Relaxed structures from a DFT study of S on Sb's site at the intrinsic stacking fault on (111) in GaSb (F-43m)

They can include metastable forms and reference structures, such as a clean host or a free molecule. Learned potentials proposed many of the starting structures, and made any amorphous part.

A guest at one site (Ga96SSb95, charge +1), relaxed in r2SCAN:
192
Lattice="13.009 -7.5107 0 0 15.0215 0 0 0 28.3559" pbc="T T T"
Sb 6.514 -3.761 2.646
Sb 10.842 -3.755 2.641
Sb 0 0 2.637
Sb 4.336 -0.001 2.641
Sb 8.673 0 2.631
Sb 6.496 3.75 2.646
Sb 2.168 3.755 2.641
Sb 10.84 3.756 2.641
Sb 0 7.521 2.646
Sb 4.337 7.51 2.631
Sb 8.673 7.509 2.641
Sb 2.169 11.266 2.641
Ga 8.684 -5.013 3.538
Ga 2.167 -1.251 3.521
Ga 6.508 -1.254 3.516
Ga 10.841 -1.249 3.516
Ga 0.001 2.501 3.521
Ga 4.327 2.497 3.538
Ga 8.671 2.502 3.516
Ga 2.169 6.262 3.516
Ga 6.502 6.257 3.516
Ga 10.843 6.26 3.521
Ga 0.001 10.026 3.538
Ga 4.34 10.012 3.516
Sb 8.688 -5.016 6.203
Sb 2.169 -1.253 6.184
Sb 6.51 -1.255 6.173
Sb 10.841 -1.247 6.172
Sb 0 2.504 6.184
Sb 4.322 2.494 6.203
Sb 8.668 2.5 6.172
Sb 2.169 6.264 6.172
Sb 6.5 6.256 6.172
Sb 10.84 6.258 6.184
Sb 0 10.031 6.204
Sb 4.341 10.011 6.173
Ga 4.343 -2.507 7.048
Ga 0.001 5.014 7.047
Ga 8.667 5.003 7.047
Ga 10.865 -6.273 7.09
Ga 8.679 -2.503 7.059
Ga 2.146 1.238 7.091
Ga 6.503 1.247 7.059
Ga 10.838 1.256 7.059
Ga 4.332 5.008 7.059
Ga 2.172 8.767 7.059
Ga 6.507 8.758 7.059
Ga 0.001 12.545 7.09
Sb 4.344 -2.509 9.701
Sb 8.674 -2.5 9.714
Sb 6.508 1.248 9.714
Sb 10.837 1.25 9.714
Sb 0 5.016 9.7
Sb 4.335 5.011 9.714
Sb 8.665 5.002 9.7
Sb 2.172 8.761 9.714
Sb 6.501 8.759 9.714
Sb 10.846 -6.263 9.773
Sb 2.162 1.247 9.774
Sb 0 12.525 9.774
Ga 6.511 -3.759 10.595
Ga 10.847 -3.739 10.596
Ga 4.348 -0.013 10.595
Ga 8.673 0 10.61
Ga 2.163 3.771 10.595
Ga 6.5 3.752 10.595
Ga 10.825 3.752 10.595
Ga 0.001 7.517 10.595
Ga 4.337 7.511 10.61
Ga 8.662 7.497 10.596
Ga 2.185 11.262 10.595
Ga 0 0 10.716
S 13.008 -7.511 13.288
Sb 6.517 -3.763 13.263
Sb 10.886 -3.782 13.261
Sb 4.289 -0.026 13.261
Sb 8.672 0 13.279
Sb 2.123 3.728 13.26
Sb 6.492 3.748 13.263
Sb 10.841 3.808 13.26
Sb 0 7.525 13.263
Sb 4.336 7.51 13.279
Sb 8.719 7.485 13.261
Sb 2.168 11.319 13.26
Ga 10.93 -6.311 14.133
Ga 2.077 1.2 14.134
Ga -0.001 12.619 14.134
Ga 4.356 -2.516 14.178
Ga 8.691 -2.53 14.173
Ga 6.471 1.247 14.173
Ga 10.853 1.281 14.173
Ga -0.001 5.029 14.178
Ga 4.316 4.98 14.173
Ga 8.652 4.995 14.178
Ga 2.155 8.791 14.173
Ga 6.535 8.757 14.173
Sb 10.877 -6.279 16.811
Sb 4.348 -2.51 16.836
Sb 8.68 -2.508 16.835
Sb 2.133 1.231 16.812
Sb 6.498 1.249 16.835
Sb 10.843 1.259 16.835
Sb 0.001 5.02 16.836
Sb 4.331 5.002 16.836
Sb 8.663 5.001 16.836
Sb 2.168 8.77 16.835
Sb 6.513 8.76 16.835
Sb 0.001 12.56 16.812
Ga 6.516 -3.76 17.73
Ga 10.851 -3.761 17.708
Ga 4.329 -0.005 17.707
Ga 8.674 0 17.721
Ga 2.161 3.75 17.707
Ga 6.497 3.75 17.73
Ga 10.843 3.766 17.707
Ga 0.002 7.522 17.73
Ga 4.338 7.511 17.721
Ga 8.684 7.506 17.708
Ga 2.169 11.277 17.708
Ga 0.001 0.001 17.779
Sb 6.506 -3.756 20.378
Sb 10.842 -3.765 20.364
Sb 0 -0.001 20.414
Sb 4.328 0.003 20.364
Sb 8.673 0 20.372
Sb 2.167 3.746 20.364
Sb 6.504 3.754 20.378
Sb 10.848 3.761 20.364
Sb 0 7.511 20.378
Sb 4.337 7.51 20.372
Sb 8.681 7.514 20.364
Sb 2.161 11.271 20.364
Ga 8.675 -5.008 21.259
Ga 2.176 -1.256 21.27
Ga 10.841 -1.258 21.252
Ga 6.5 -1.249 21.252
Ga 0.001 2.511 21.27
Ga 4.335 2.503 21.259
Ga 8.678 2.506 21.252
Ga 2.169 6.253 21.252
Ga 6.51 6.262 21.252
Ga 10.835 6.255 21.27
Ga 0.001 10.016 21.259
Ga 4.332 10.016 21.252
Sb 8.674 -5.008 23.913
Sb 2.172 -1.254 23.923
Sb 6.502 -1.251 23.909
Sb 10.841 -1.255 23.909
Sb 0 2.507 23.923
Sb 4.336 2.503 23.912
Sb 8.675 2.505 23.909
Sb 2.168 6.256 23.909
Sb 6.507 6.26 23.909
Sb 10.838 6.257 23.923
Sb 0 10.015 23.912
Sb 4.334 10.015 23.909
Ga 10.841 -6.259 24.801
Ga 4.34 -2.506 24.804
Ga 8.672 -2.503 24.794
Ga 2.17 1.252 24.801
Ga 6.506 1.253 24.794
Ga 10.842 1.25 24.794
Ga 0.001 5.011 24.804
Ga 4.338 5.007 24.794
Ga 8.67 5.005 24.804
Ga 2.168 8.761 24.794
Ga 6.504 8.763 24.794
Ga 0.001 12.517 24.801
Sb 10.841 -6.259 27.456
Sb 4.341 -2.506 27.461
Sb 8.673 -2.504 27.451
Sb 2.169 1.252 27.456
Sb 6.504 1.251 27.451
Sb 10.841 1.252 27.451
Sb 0 5.011 27.461
Sb 4.336 5.006 27.451
Sb 8.669 5.004 27.461
Sb 2.168 8.763 27.451
Sb 6.505 8.762 27.451
Sb 0 12.517 27.456
Ga 6.511 -3.759 28.342
Ga 10.841 -3.755 28.338
Ga 0.001 0 28.336
Ga 4.337 0 28.338
Ga 8.673 0 28.331
Ga 2.169 3.755 28.338
Ga 6.499 3.752 28.342
Ga 10.841 3.755 28.338
Ga 0.001 7.517 28.342
Ga 4.337 7.511 28.331
Ga 8.673 7.511 28.338
Ga 2.169 11.266 28.338

A guest at one site (Ga96SSb95, charge +1), relaxed in r2SCAN:
192
Lattice="13.009 -7.5107 0 0 15.0215 0 0 0 28.3559" pbc="T T T"
Sb 6.507 -3.756 2.64
Sb 10.839 -3.754 2.632
Sb 0 0 2.637
Sb 4.337 0 2.637
Sb 8.674 -0.002 2.641
Sb 2.168 3.756 2.637
Sb 6.506 3.756 2.632
Sb 10.839 3.755 2.64
Sb 0.001 7.513 2.64
Sb 4.336 7.513 2.64
Sb 8.672 7.509 2.64
Sb 2.168 11.264 2.632
Ga 8.676 -5.008 3.523
Ga 2.169 -1.254 3.517
Ga 6.505 -1.252 3.521
Ga 10.845 -1.253 3.523
Ga -0.001 2.505 3.517
Ga 4.339 2.505 3.517
Ga 8.67 2.502 3.523
Ga 2.169 6.259 3.521
Ga 6.502 6.257 3.523
Ga 10.842 6.259 3.521
Ga 0.001 10.018 3.523
Ga 4.337 10.018 3.523
Sb 8.678 -5.01 6.182
Sb 13.007 -5.006 6.177
Sb 6.505 -1.252 6.178
Sb 10.846 -1.255 6.182
Sb 4.338 2.504 6.177
Sb 8.668 2.501 6.182
Sb 2.168 6.259 6.177
Sb 6.5 6.256 6.182
Sb 10.841 6.259 6.178
Sb 0 10.02 6.182
Sb 4.337 10.02 6.182
Sb 2.168 13.768 6.177
Ga 2.169 1.252 7.048
Ga 10.847 -6.263 7.069
Ga 4.338 -2.496 7.068
Ga 8.674 -2.504 7.057
Ga 6.499 1.247 7.068
Ga 10.842 1.252 7.057
Ga 0.008 5.005 7.068
Ga 4.33 5.005 7.068
Ga 8.673 5.007 7.057
Ga 2.169 8.763 7.056
Ga 6.505 8.763 7.057
Ga 0 12.526 7.069
Sb 10.85 -6.263 9.73
Sb 4.335 -2.494 9.73
Sb 8.67 -2.502 9.711
Sb 6.495 1.247 9.73
Sb 2.168 1.252 9.711
Sb 10.841 1.251 9.713
Sb 0.007 5.001 9.73
Sb 4.328 5.001 9.73
Sb 8.675 5.008 9.711
Sb 2.168 8.759 9.711
Sb 6.504 8.762 9.713
Sb 0.001 12.528 9.73
Ga 6.504 -3.755 10.599
Ga 10.837 -3.753 10.592
Ga 0.02 0.011 10.633
Ga 4.317 0.011 10.633
Ga 8.672 0.001 10.599
Ga 2.168 3.734 10.633
Ga 6.509 3.758 10.592
Ga 10.842 3.755 10.599
Ga 0 7.51 10.599
Ga 4.337 7.51 10.599
Ga 8.674 7.512 10.599
Ga 2.168 11.262 10.592
Sb 10.832 -3.751 13.262
Sb 0.005 0.003 13.333
Sb 4.33 0.003 13.333
Sb 8.674 0 13.272
Sb 13.007 0.002 13.272
Sb 2.168 3.749 13.333
Sb 6.512 3.76 13.261
Sb 10.839 3.753 13.272
Sb 4.337 7.512 13.272
Sb 8.67 7.51 13.272
Sb 2.168 11.257 13.261
Sb 6.505 11.264 13.272
Ga 10.827 -6.247 14.159
Ga 8.667 -2.502 14.163
Ga 12.99 -2.5 14.159
Ga 6.515 1.264 14.159
Ga 10.839 1.251 14.165
Ga 4.352 5.011 14.158
Ga 8.675 5.009 14.163
Ga 2.167 8.757 14.163
Ga 6.503 8.762 14.165
Ga 0.004 12.5 14.159
Ga 4.33 12.5 14.159
Ga 2.167 1.251 14.277
Sb 10.885 -6.234 16.822
Sb 4.293 -2.478 16.822
Sb 8.662 -2.497 16.83
S 2.169 1.253 16.839
Sb 6.461 1.277 16.822
Sb 10.841 1.252 16.833
Sb 0.001 4.957 16.822
Sb 4.337 4.957 16.822
Sb 8.684 5.013 16.83
Sb 2.168 8.75 16.83
Sb 6.505 8.762 16.833
Sb 0.044 12.543 16.822
Ga 6.486 -3.734 17.728
Ga 10.825 -3.745 17.739
Ga 0.086 0.05 17.688
Ga 8.645 0.006 17.728
Ga 4.25 0.051 17.686
Ga 2.169 3.656 17.687
Ga 6.522 3.765 17.739
Ga 10.861 3.778 17.729
Ga 0.009 7.484 17.728
Ga 4.328 7.484 17.728
Ga 8.702 7.517 17.729
Ga 2.169 11.247 17.739
Sb 4.296 0.023 20.349
Sb 2.168 3.708 20.35
Sb 10.836 -3.753 20.384
Sb 0.04 0.023 20.351
Sb 8.668 0.006 20.374
Sb 13.005 -0.007 20.374
Sb 6.508 3.758 20.384
Sb 10.848 3.755 20.375
Sb 4.34 7.504 20.374
Sb 8.676 7.517 20.375
Sb 2.168 11.261 20.384
Sb 6.497 11.266 20.374
Ga 6.489 -1.243 21.226
Ga 2.168 6.241 21.226
Ga 10.856 6.268 21.226
Ga 8.669 -5.003 21.266
Ga 13.001 -5.002 21.274
Ga 10.836 -1.25 21.266
Ga 4.344 2.508 21.275
Ga 8.677 2.508 21.266
Ga 6.51 6.26 21.266
Ga 0.002 10.009 21.266
Ga 4.335 10.009 21.266
Ga 2.169 13.761 21.274
Sb 8.669 -5.005 23.917
Sb 2.168 -1.252 23.923
Sb 6.489 -1.243 23.89
Sb 10.837 -1.25 23.917
Sb 0 2.504 23.923
Sb 4.337 2.504 23.923
Sb 8.677 2.506 23.917
Sb 2.168 6.241 23.89
Sb 6.508 6.261 23.917
Sb 10.856 6.268 23.89
Sb 0 10.01 23.917
Sb 4.336 10.01 23.917
Ga 10.839 -6.259 24.799
Ga 4.338 -2.506 24.799
Ga 8.661 -2.496 24.787
Ga 2.169 1.252 24.806
Ga 6.508 1.252 24.799
Ga 10.841 1.252 24.805
Ga -0.001 5.009 24.799
Ga 4.338 5.01 24.799
Ga 8.685 5.014 24.787
Ga 2.169 8.749 24.787
Ga 6.505 8.763 24.805
Ga -0.001 12.516 24.799
Sb 8.667 -2.5 27.445
Sb 8.679 5.011 27.445
Sb 2.168 8.755 27.445
Sb 4.338 -2.504 27.453
Sb 2.168 1.252 27.458
Sb 6.506 1.251 27.453
Sb 10.841 1.252 27.458
Sb 0.001 5.009 27.453
Sb 4.336 5.009 27.453
Sb 13.008 5.007 27.453
Sb 6.505 8.763 27.458
Sb 10.84 8.761 27.453
Ga 6.506 -3.755 28.34
Ga 10.838 -3.753 28.329
Ga 0 0 28.338
Ga 4.338 0 28.338
Ga 8.674 0 28.341
Ga 2.169 3.757 28.338
Ga 6.509 3.758 28.329
Ga 10.841 3.756 28.34
Ga 0.001 7.512 28.34
Ga 4.337 7.512 28.34
Ga 8.673 7.51 28.34
Ga 2.169 11.262 28.329

A guest at one site (Ga96SSb95, charge +1), relaxed in r2SCAN:
192
Lattice="13.009 -7.5107 0 0 15.0215 0 0 0 28.3559" pbc="T T T"
Ga 10.851 -3.761 -0.001
Ga 6.495 3.75 -0.001
Ga 2.169 11.278 -0.001
Sb 6.508 -3.757 2.635
Sb -0.001 -0.001 2.641
Sb 4.338 -0.001 2.641
Sb 8.676 -0.002 2.635
Sb 2.168 3.757 2.641
Sb 10.838 3.754 2.635
Sb 0 7.514 2.635
Sb 4.336 7.514 2.635
Sb 8.67 7.509 2.635
Sb 10.856 -3.764 2.664
Sb 6.489 3.747 2.664
Sb 2.168 11.284 2.664
Ga 6.508 -1.253 3.515
Ga 10.845 -1.251 3.52
Ga 2.169 -1.223 3.547
Ga 0.025 2.49 3.547
Ga 4.312 2.49 3.547
Ga 8.672 2.5 3.52
Ga 13.007 2.507 3.52
Ga 2.169 6.263 3.515
Ga 6.501 6.26 3.519
Ga 10.838 6.257 3.514
Ga 4.339 10.017 3.52
Ga 8.674 10.011 3.52
Sb 6.506 -1.252 6.171
Sb 2.168 -1.241 6.23
Sb 10.838 -1.247 6.177
Sb 0.01 2.498 6.23
Sb 4.327 2.498 6.229
Sb 8.678 2.504 6.176
Sb 13.007 2.499 6.176
Sb 2.168 6.26 6.171
Sb 6.508 6.263 6.176
Sb 10.84 6.258 6.171
Sb 4.339 10.01 6.177
Sb 8.668 10.015 6.176
Ga 8.673 -2.503 7.055
Ga 13.007 -2.493 7.053
Ga 6.515 1.249 7.053
Ga 10.842 1.252 7.069
Ga 4.339 5.018 7.053
Ga 8.674 5.008 7.054
Ga 13.002 5 7.053
Ga 2.169 8.762 7.055
Ga 6.505 8.763 7.069
Ga 10.831 8.76 7.053
Ga 4.345 12.511 7.053
Ga 2.169 1.252 7.177
Sb 10.885 -6.239 9.702
Sb 4.297 -2.476 9.702
Sb 8.662 -2.497 9.706
S 2.168 1.251 9.722
Sb 6.46 1.272 9.702
Sb 10.841 1.252 9.722
Sb 0.004 4.959 9.702
Sb 4.332 4.959 9.702
Sb 8.684 5.014 9.706
Sb 2.168 8.75 9.706
Sb 6.505 8.762 9.722
Sb 0.039 12.546 9.702
Ga 6.488 -3.731 10.613
Ga 10.825 -3.746 10.609
Ga 8.643 0.003 10.613
Ga 0.089 0.051 10.573
Ga 4.249 0.051 10.573
Ga 2.168 3.654 10.573
Ga 6.521 3.765 10.61
Ga 10.858 3.781 10.613
Ga 0.013 7.485 10.613
Ga 4.324 7.484 10.613
Ga 8.703 7.513 10.613
Ga 2.169 11.248 10.609
Sb 6.5 -3.752 13.275
Sb 10.831 -3.75 13.271
Sb 0.035 0.02 13.251
Sb 4.3 0.02 13.251
Sb 8.666 0.001 13.275
Sb 2.168 3.713 13.251
Sb 6.513 3.76 13.271
Sb 10.845 3.759 13.276
Sb 0.001 7.505 13.275
Sb 4.334 7.504 13.275
Sb 8.678 7.512 13.276
Sb 2.168 11.255 13.271
Ga 10.848 -6.256 14.149
Ga 4.327 -2.499 14.149
Ga 6.494 1.255 14.149
Ga 0 4.997 14.149
Ga 4.334 4.997 14.149
Ga 0.007 12.523 14.149
Ga 8.665 -2.5 14.173
Ga 2.167 1.251 14.223
Ga 10.839 1.251 14.167
Ga 8.678 5.01 14.174
Ga 2.167 8.754 14.173
Ga 6.503 8.762 14.167
Sb 10.849 -6.262 16.821
Sb 4.336 -2.495 16.821
Sb 8.675 -2.504 16.837
Sb 6.498 1.249 16.821
Sb 10.842 1.252 16.833
Sb 0.007 5.003 16.821
Sb 4.331 5.003 16.821
Sb 8.672 5.007 16.837
Sb 2.169 8.764 16.837
Sb 6.505 8.763 16.833
Sb 0.001 12.526 16.821
Sb 2.169 1.252 16.873
Ga 6.503 -3.752 17.718
Ga 10.847 -3.758 17.714
Ga 4.344 -0.003 17.735
Ga 8.67 0.002 17.718
Ga 2.169 3.764 17.735
Ga 6.5 3.753 17.714
Ga 10.845 3.758 17.718
Ga 0.002 7.508 17.718
Ga 4.337 7.508 17.718
Ga 8.677 7.513 17.718
Ga 13.004 7.508 17.735
Ga 2.169 11.273 17.714
Sb 6.502 -3.754 20.372
Sb 10.842 -3.756 20.368
Sb 4.339 -0.002 20.384
Sb 8.67 0.001 20.372
Sb 2.168 3.759 20.384
Sb 6.503 3.755 20.368
Sb 10.843 3.757 20.372
Sb 0 7.508 20.372
Sb 4.336 7.508 20.372
Sb 8.675 7.512 20.372
Sb 13.006 7.509 20.384
Sb 2.168 11.268 20.368
Ga 8.673 -5.006 21.254
Ga 2.169 -1.253 21.26
Ga 6.508 -1.254 21.266
Ga 10.84 -1.252 21.254
Ga -0.001 2.505 21.26
Ga 4.338 2.505 21.26
Ga 8.673 2.505 21.254
Ga 2.168 6.263 21.266
Ga 6.506 6.258 21.254
Ga 10.838 6.257 21.266
Ga 0.002 10.014 21.254
Ga 4.335 10.014 21.254
Sb 8.674 -5.007 23.911
Sb 2.168 -1.253 23.915
Sb 6.508 -1.254 23.922
Sb 10.841 -1.253 23.911
Sb -0.001 2.504 23.915
Sb 4.337 2.504 23.915
Sb 8.672 2.504 23.911
Sb 2.168 6.263 23.922
Sb 6.504 6.258 23.911
Sb 10.837 6.257 23.922
Sb 0.001 10.015 23.911
Sb 4.336 10.015 23.912
Ga 10.841 -6.258 24.799
Ga 4.337 -2.504 24.799
Ga 8.679 -2.507 24.804
Ga 2.169 1.252 24.795
Ga 6.505 1.253 24.799
Ga 10.841 1.252 24.793
Ga 0 5.008 24.799
Ga 4.337 5.008 24.799
Ga 8.668 5.004 24.804
Ga 2.169 8.769 24.804
Ga 6.505 8.763 24.793
Ga 0.001 12.517 24.799
Sb 10.841 1.252 27.45
Sb 6.505 8.763 27.45
Sb 10.841 -6.259 27.457
Sb 4.337 -2.503 27.457
Sb 8.681 -2.509 27.463
Sb 2.168 1.252 27.452
Sb 6.505 1.251 27.457
Sb 0 5.008 27.457
Sb 4.336 5.008 27.457
Sb 8.664 5.002 27.463
Sb 2.168 8.773 27.463
Sb 0 12.518 27.457
Ga 6.507 -3.756 28.334
Ga 0.002 0.001 28.335
Ga 4.335 0.001 28.335
Ga 8.675 -0.001 28.334
Ga 2.169 3.754 28.335
Ga 10.839 3.755 28.334
Ga 0.001 7.513 28.334
Ga 4.337 7.514 28.334
Ga 8.671 7.51 28.334

A guest at one site (Ga96SSb95, charge +1), relaxed in r2SCAN:
192
Lattice="13.009 -7.5107 0 0 15.0215 0 0 0 28.3559" pbc="T T T"
Ga 0.001 0.001 0.097
Sb 10.845 -3.801 2.624
Sb 6.495 -3.749 2.633
S 0 0 2.641
Sb 4.294 0.02 2.624
Sb 8.673 0.001 2.639
Sb 2.164 3.709 2.624
Sb 6.514 3.762 2.633
Sb 10.879 3.783 2.624
Sb 0 7.501 2.633
Sb 4.337 7.511 2.639
Sb 8.715 7.531 2.624
Sb 2.13 11.293 2.624
Ga 8.66 -4.999 3.531
Ga 10.851 -1.276 3.53
Ga 2.083 -1.202 3.489
Ga 6.478 -1.246 3.529
Ga 0 2.405 3.489
Ga 4.35 2.512 3.531
Ga 8.69 2.526 3.53
Ga 2.159 6.234 3.529
Ga 6.532 6.264 3.53
Ga 10.927 6.31 3.49
Ga 0 10 3.531
Ga 4.32 10.036 3.53
Sb 8.669 -5.005 6.181
Sb 10.837 -1.257 6.178
Sb 2.128 -1.228 6.153
Sb 6.501 -1.245 6.177
Sb 0 2.458 6.153
Sb 4.339 2.506 6.181
Sb 8.679 2.504 6.178
Sb 2.171 6.254 6.177
Sb 6.508 6.266 6.178
Sb 10.881 6.283 6.154
Sb 0 10.011 6.181
Sb 4.329 10.015 6.178
Ga 4.322 -2.494 7.029
Ga 0 4.991 7.029
Ga 8.687 5.016 7.029
Ga 10.833 -6.253 7.077
Ga 8.668 -2.503 7.067
Ga 10.844 1.249 7.068
Ga 2.177 1.257 7.077
Ga 6.507 1.257 7.067
Ga 4.341 5.008 7.068
Ga 2.166 8.759 7.067
Ga 6.503 8.768 7.067
Ga 0 12.509 7.077
Sb 10.84 -6.258 9.723
Sb 4.321 -2.494 9.692
Sb 8.669 -2.502 9.717
Sb 10.841 1.249 9.717
Sb 2.168 1.252 9.723
Sb 6.507 1.254 9.717
Sb -0.001 4.99 9.692
Sb 4.339 5.009 9.717
Sb 8.687 5.016 9.692
Sb 2.167 8.76 9.717
Sb 6.501 8.765 9.717
Sb 0 12.518 9.723
Ga 10.84 -3.753 10.605
Ga 6.493 -3.748 10.592
Ga 0 0.001 10.61
Ga 4.338 0.001 10.605
Ga 8.673 0.001 10.607
Ga 2.169 3.758 10.605
Ga 6.516 3.763 10.592
Ga 10.84 3.754 10.605
Ga 0 7.498 10.592
Ga 4.336 7.512 10.607
Ga 8.671 7.512 10.605
Ga 2.169 11.265 10.605
Sb 6.498 -3.752 13.264
Sb 10.841 -3.754 13.273
Sb -0.001 0 13.277
Sb 4.336 -0.001 13.273
Sb 8.672 0 13.275
Sb 2.166 3.757 13.273
Sb 6.509 3.759 13.264
Sb 10.838 3.756 13.273
Sb -0.001 7.505 13.264
Sb 4.335 7.511 13.275
Sb 8.671 7.51 13.273
Sb 2.169 11.267 13.273
Ga 10.838 -6.258 14.164
Ga 4.335 -2.504 14.171
Ga 8.668 -2.505 14.162
Ga 13.007 -2.504 14.171
Ga 2.168 1.252 14.164
Ga 6.503 1.255 14.162
Ga 10.842 1.25 14.162
Ga 4.338 5.006 14.162
Ga 8.671 5.007 14.171
Ga 13.007 5.006 14.164
Ga 2.164 8.761 14.162
Ga 6.503 8.766 14.162
Sb 10.841 -6.257 16.834
Sb 4.339 -2.504 16.841
Sb 8.673 -2.504 16.832
Sb 2.169 1.253 16.834
Sb 6.504 1.254 16.832
Sb 10.843 1.253 16.832
Sb 0.001 5.011 16.841
Sb 4.337 5.007 16.832
Sb 8.671 5.007 16.841
Sb 2.168 8.764 16.832
Sb 6.506 8.765 16.832
Sb 0.001 12.519 16.834
Ga 6.51 -3.756 17.728
Ga 10.841 -3.754 17.722
Ga 0.001 0.002 17.718
Ga 4.338 0.003 17.722
Ga 8.674 0.002 17.717
Ga 2.17 3.756 17.722
Ga 6.501 3.754 17.728
Ga 10.843 3.756 17.722
Ga 0.001 7.517 17.728
Ga 4.338 7.512 17.717
Ga 8.674 7.513 17.722
Ga 2.169 11.267 17.722
Sb 6.512 -3.759 20.385
Sb 10.841 -3.754 20.378
Sb 0 0.001 20.373
Sb 4.336 0 20.378
Sb 8.673 0.001 20.371
Sb 2.168 3.756 20.378
Sb 6.496 3.752 20.384
Sb 10.84 3.756 20.378
Sb 0 7.521 20.385
Sb 4.336 7.512 20.371
Sb 8.673 7.511 20.378
Sb 2.168 11.267 20.378
Ga 8.683 -5.012 21.275
Ga 6.507 -1.252 21.255
Ga 2.167 -1.25 21.256
Ga 10.841 -1.249 21.255
Ga 0 2.503 21.256
Ga 4.327 2.499 21.275
Ga 8.671 2.504 21.255
Ga 2.168 6.262 21.255
Ga 6.503 6.259 21.255
Ga 10.843 6.261 21.256
Ga 0 10.027 21.275
Ga 4.339 10.015 21.255
Sb 8.688 -5.015 23.94
Sb 2.17 -1.252 23.918
Sb 6.507 -1.253 23.912
Sb 10.841 -1.248 23.912
Sb 0 2.506 23.918
Sb 4.321 2.496 23.94
Sb 8.67 2.503 23.912
Sb 2.168 6.263 23.912
Sb 6.502 6.258 23.912
Sb 10.839 6.259 23.918
Sb 0 10.033 23.94
Sb 4.339 10.014 23.912
Ga 10.866 -6.272 24.824
Ga 4.341 -2.505 24.793
Ga 8.676 -2.502 24.796
Ga 2.144 1.239 24.824
Ga 6.504 1.25 24.796
Ga 10.839 1.255 24.796
Ga 0.001 5.013 24.793
Ga 4.334 5.009 24.796
Ga 8.669 5.006 24.793
Ga 2.171 8.766 24.796
Ga 6.506 8.761 24.796
Ga 0.001 12.548 24.824
Sb 4.338 -2.504 27.449
Sb 0 5.01 27.449
Sb 8.671 5.007 27.449
Sb 10.85 -6.264 27.506
Sb 8.669 -2.499 27.452
Sb 2.159 1.247 27.506
Sb 10.84 1.248 27.452
Sb 6.51 1.254 27.452
Sb 4.34 5.012 27.452
Sb 2.17 8.758 27.452
Sb 6.5 8.765 27.452
Sb 0 12.529 27.506
Ga 6.505 -3.754 28.334
Ga 10.838 -3.744 28.33
Ga 4.347 -0.002 28.33
Ga 8.673 0.001 28.342
Ga 10.834 3.749 28.33
Ga 2.171 3.767 28.33
Ga 6.505 3.756 28.334
Ga 0.001 7.512 28.334
Ga 4.337 7.512 28.342
Ga 8.663 7.509 28.33
Ga 2.176 11.259 28.33
